Relaxed surfaces of Sn3Ti4C4Ta2 (P-6m2)

Miller indices refer to the conventional cell with roughly a = 3.2 Å, c = 21.6 Å. A slab's termination, or an adsorbate's site, needn't be the most stable one. Unless it was free, the lattice is the bulk crystal's, which may come from another functional.

A (0001) slab with H added as an adsorbate (16 C, 1 H, 12 Sn, 8 Ta and 16 Ti atoms), relaxed in RPBE with the first 28 atoms held:
53
Lattice="6.4115 0 0 -3.2057 5.5525 0 0 0 33.79" pbc="T T F"
Sn 0 0 5.999
Sn 3.206 0 5.999
Sn -1.603 2.776 5.999
Sn 1.603 2.776 5.999
Ti 1.603 0.925 8.555
Ti 4.809 0.925 8.555
Ti 0 3.702 8.555
Ti 3.206 3.702 8.555
C 0 1.851 9.6
C 3.206 1.851 9.6
C -1.603 4.627 9.6
C 1.603 4.627 9.6
Ta 0 0 10.925
Ta 3.206 0 10.925
Ta -1.603 2.776 10.925
Ta 1.603 2.776 10.925
C 1.603 0.925 12.234
C 4.809 0.925 12.234
C 0 3.702 12.234
C 3.206 3.702 12.234
Ti 0 1.851 13.29
Ti 3.206 1.851 13.29
Ti -1.603 4.627 13.29
Ti 1.603 4.627 13.29
Sn 0 0 15.645
Sn 3.206 0 15.645
Sn -1.603 2.776 15.645
Sn 1.603 2.776 15.645
Ti 0 1.85 18.017
Ti 3.206 1.851 18.011
Ti -1.604 4.627 18.017
Ti 1.603 4.627 18.017
C 1.603 0.925 19.07
C 4.809 0.925 19.07
C 0 3.702 19.066
C 3.206 3.702 19.07
Ta 3.206 0.002 20.376
Ta 6.411 0 20.383
Ta 1.605 2.776 20.376
Ta 4.807 2.775 20.377
C 0 1.848 21.709
C 3.205 1.85 21.69
C -1.605 4.629 21.709
C 1.605 4.628 21.71
Ti 0 3.702 22.733
Ti 1.62 0.935 22.756
Ti 4.791 0.936 22.759
Ti 3.206 3.681 22.759
Sn 3.202 5.551 25.05
Sn 3.21 0.007 25.272
Sn -1.602 2.777 25.296
Sn 1.611 2.776 25.272
H 0.016 0.009 26.776

A (0001) slab with H added as an adsorbate (16 C, 1 H, 12 Sn, 8 Ta and 16 Ti atoms), relaxed in RPBE with the first 28 atoms held:
53
Lattice="6.4115 0 0 -3.2057 5.5525 0 0 0 33.79" pbc="T T F"
Sn 0 0 5.999
Sn 3.206 0 5.999
Sn -1.603 2.776 5.999
Sn 1.603 2.776 5.999
Ti 1.603 0.925 8.555
Ti 4.809 0.925 8.555
Ti 0 3.702 8.555
Ti 3.206 3.702 8.555
C 0 1.851 9.6
C 3.206 1.851 9.6
C -1.603 4.627 9.6
C 1.603 4.627 9.6
Ta 0 0 10.925
Ta 3.206 0 10.925
Ta -1.603 2.776 10.925
Ta 1.603 2.776 10.925
C 1.603 0.925 12.234
C 4.809 0.925 12.234
C 0 3.702 12.234
C 3.206 3.702 12.234
Ti 0 1.851 13.29
Ti 3.206 1.851 13.29
Ti -1.603 4.627 13.29
Ti 1.603 4.627 13.29
Sn 0 0 15.645
Sn 3.206 0 15.645
Sn -1.603 2.776 15.645
Sn 1.603 2.776 15.645
Ti 0 1.851 18.024
Ti 3.204 1.853 18.023
Ti -1.601 4.628 18.021
Ti 1.604 4.625 18.023
C 1.602 0.923 19.072
C 4.808 0.925 19.07
C -0.003 3.703 19.072
C 3.205 3.701 19.072
Ta -1.603 2.778 20.38
Ta 1.6 2.775 20.383
Ta -3.204 5.551 20.38
Ta -0.001 5.552 20.38
C 3.207 1.85 21.706
C 0.002 1.852 21.714
C -1.607 4.625 21.706
C 1.602 4.628 21.706
Ti 4.805 0.924 22.729
Ti 1.61 0.92 22.756
Ti -0.001 3.711 22.756
Ti 3.194 3.695 22.751
Sn 0.014 0.006 25.202
Sn -1.591 2.785 25.202
Sn 1.589 2.768 25.227
Sn 3.308 0.059 25.396
H -2.03 4.381 26.354

A (0001) slab with O added as an adsorbate (16 C, 1 O, 12 Sn, 8 Ta and 16 Ti atoms), relaxed in RPBE with the first 28 atoms held:
53
Lattice="6.4115 0 0 -3.2057 5.5525 0 0 0 33.79" pbc="T T F"
Sn 0 0 5.999
Sn 3.206 0 5.999
Sn -1.603 2.776 5.999
Sn 1.603 2.776 5.999
Ti 1.603 0.925 8.555
Ti 4.809 0.925 8.555
Ti 0 3.702 8.555
Ti 3.206 3.702 8.555
C 0 1.851 9.6
C 3.206 1.851 9.6
C -1.603 4.627 9.6
C 1.603 4.627 9.6
Ta 0 0 10.925
Ta 3.206 0 10.925
Ta -1.603 2.776 10.925
Ta 1.603 2.776 10.925
C 1.603 0.925 12.234
C 4.809 0.925 12.234
C 0 3.702 12.234
C 3.206 3.702 12.234
Ti 0 1.851 13.29
Ti 3.206 1.851 13.29
Ti -1.603 4.627 13.29
Ti 1.603 4.627 13.29
Sn 0 0 15.645
Sn 3.206 0 15.645
Sn -1.603 2.776 15.645
Sn 1.603 2.776 15.645
Ti 0 1.851 18.015
Ti 3.206 1.851 18.023
Ti -1.601 4.626 18.019
Ti 1.601 4.626 18.019
C 1.601 0.927 19.069
C 4.811 0.927 19.069
C 0 3.703 19.07
C 3.206 3.701 19.067
Ta 0 0.001 20.375
Ta 3.206 0.003 20.381
Ta -1.602 2.777 20.38
Ta 1.602 2.777 20.38
C 0 1.859 21.702
C 3.206 1.851 21.719
C -1.606 4.627 21.701
C 1.606 4.627 21.701
Ti 1.583 0.916 22.748
Ti 4.829 0.916 22.748
Ti 0 3.73 22.744
Ti 3.206 3.713 22.739
Sn -1.599 2.774 25.101
Sn 1.599 2.774 25.101
Sn 3.206 0.082 25.189
Sn 3.206 5.547 25.849
O 0 2.279 26.405

A (0001) slab with O added as an adsorbate (16 C, 1 O, 12 Sn, 8 Ta and 16 Ti atoms), relaxed in RPBE with the first 28 atoms held:
53
Lattice="6.4115 0 0 -3.2057 5.5525 0 0 0 33.79" pbc="T T F"
Sn 0 0 5.999
Sn 3.206 0 5.999
Sn -1.603 2.776 5.999
Sn 1.603 2.776 5.999
Ti 1.603 0.925 8.555
Ti 4.809 0.925 8.555
Ti 0 3.702 8.555
Ti 3.206 3.702 8.555
C 0 1.851 9.6
C 3.206 1.851 9.6
C -1.603 4.627 9.6
C 1.603 4.627 9.6
Ta 0 0 10.925
Ta 3.206 0 10.925
Ta -1.603 2.776 10.925
Ta 1.603 2.776 10.925
C 1.603 0.925 12.234
C 4.809 0.925 12.234
C 0 3.702 12.234
C 3.206 3.702 12.234
Ti 0 1.851 13.29
Ti 3.206 1.851 13.29
Ti -1.603 4.627 13.29
Ti 1.603 4.627 13.29
Sn 0 0 15.645
Sn 3.206 0 15.645
Sn -1.603 2.776 15.645
Sn 1.603 2.776 15.645
Ti 0 1.851 18.018
Ti 3.206 1.851 18.02
Ti -1.603 4.627 18.018
Ti 1.603 4.627 18.018
C 1.604 0.926 19.068
C 4.808 0.926 19.068
C 0 3.702 19.069
C 3.206 3.701 19.068
Ta 0 0 20.38
Ta 3.206 0.006 20.382
Ta 1.608 2.773 20.382
Ta 4.804 2.773 20.382
C 0 1.855 21.701
C 3.206 1.851 21.724
C -1.599 4.625 21.701
C 1.599 4.625 21.701
Ti 0 3.702 22.723
Ti 1.584 0.915 22.754
Ti 4.827 0.915 22.754
Ti 3.206 3.723 22.754
Sn 3.206 0.079 25.18
Sn 1.671 2.737 25.18
Sn 4.74 2.737 25.18
Sn 0 0 25.485
O 0 3.702 26.204

A (0001) slab (16 C, 12 Sn, 8 Ta and 16 Ti atoms), relaxed in RPBE with the first 28 atoms held:
52
Lattice="6.4115 0 0 -3.2057 5.5525 0 0 0 33.79" pbc="T T F"
Sn 0 0 5.999
Sn 3.206 0 5.999
Sn -1.603 2.776 5.999
Sn 1.603 2.776 5.999
Ti 1.603 0.925 8.555
Ti 4.809 0.925 8.555
Ti 0 3.702 8.555
Ti 3.206 3.702 8.555
C 0 1.851 9.6
C 3.206 1.851 9.6
C -1.603 4.627 9.6
C 1.603 4.627 9.6
Ta 0 0 10.925
Ta 3.206 0 10.925
Ta -1.603 2.776 10.925
Ta 1.603 2.776 10.925
C 1.603 0.925 12.234
C 4.809 0.925 12.234
C 0 3.702 12.234
C 3.206 3.702 12.234
Ti 0 1.851 13.29
Ti 3.206 1.851 13.29
Ti -1.603 4.627 13.29
Ti 1.603 4.627 13.29
Sn 0 0 15.645
Sn 3.206 0 15.645
Sn -1.603 2.776 15.645
Sn 1.603 2.776 15.645
Ti 0 1.849 18.021
Ti 3.206 1.849 18.021
Ti -1.603 4.625 18.021
Ti 1.603 4.625 18.021
C 1.603 0.924 19.07
C 4.809 0.924 19.07
C 0 3.7 19.07
C 3.206 3.7 19.07
Ta -1.602 2.775 20.38
Ta 1.602 2.775 20.38
Ta 0 5.551 20.38
Ta 3.206 5.551 20.379
C 0 1.849 21.705
C 3.206 1.849 21.704
C -1.603 4.626 21.705
C 1.603 4.626 21.705
Ti 1.604 0.924 22.745
Ti 4.808 0.924 22.745
Ti 0 3.7 22.749
Ti 3.206 3.7 22.744
Sn 0 0 25.265
Sn 3.206 0 25.32
Sn 1.605 2.775 25.306
Sn 4.807 2.775 25.306
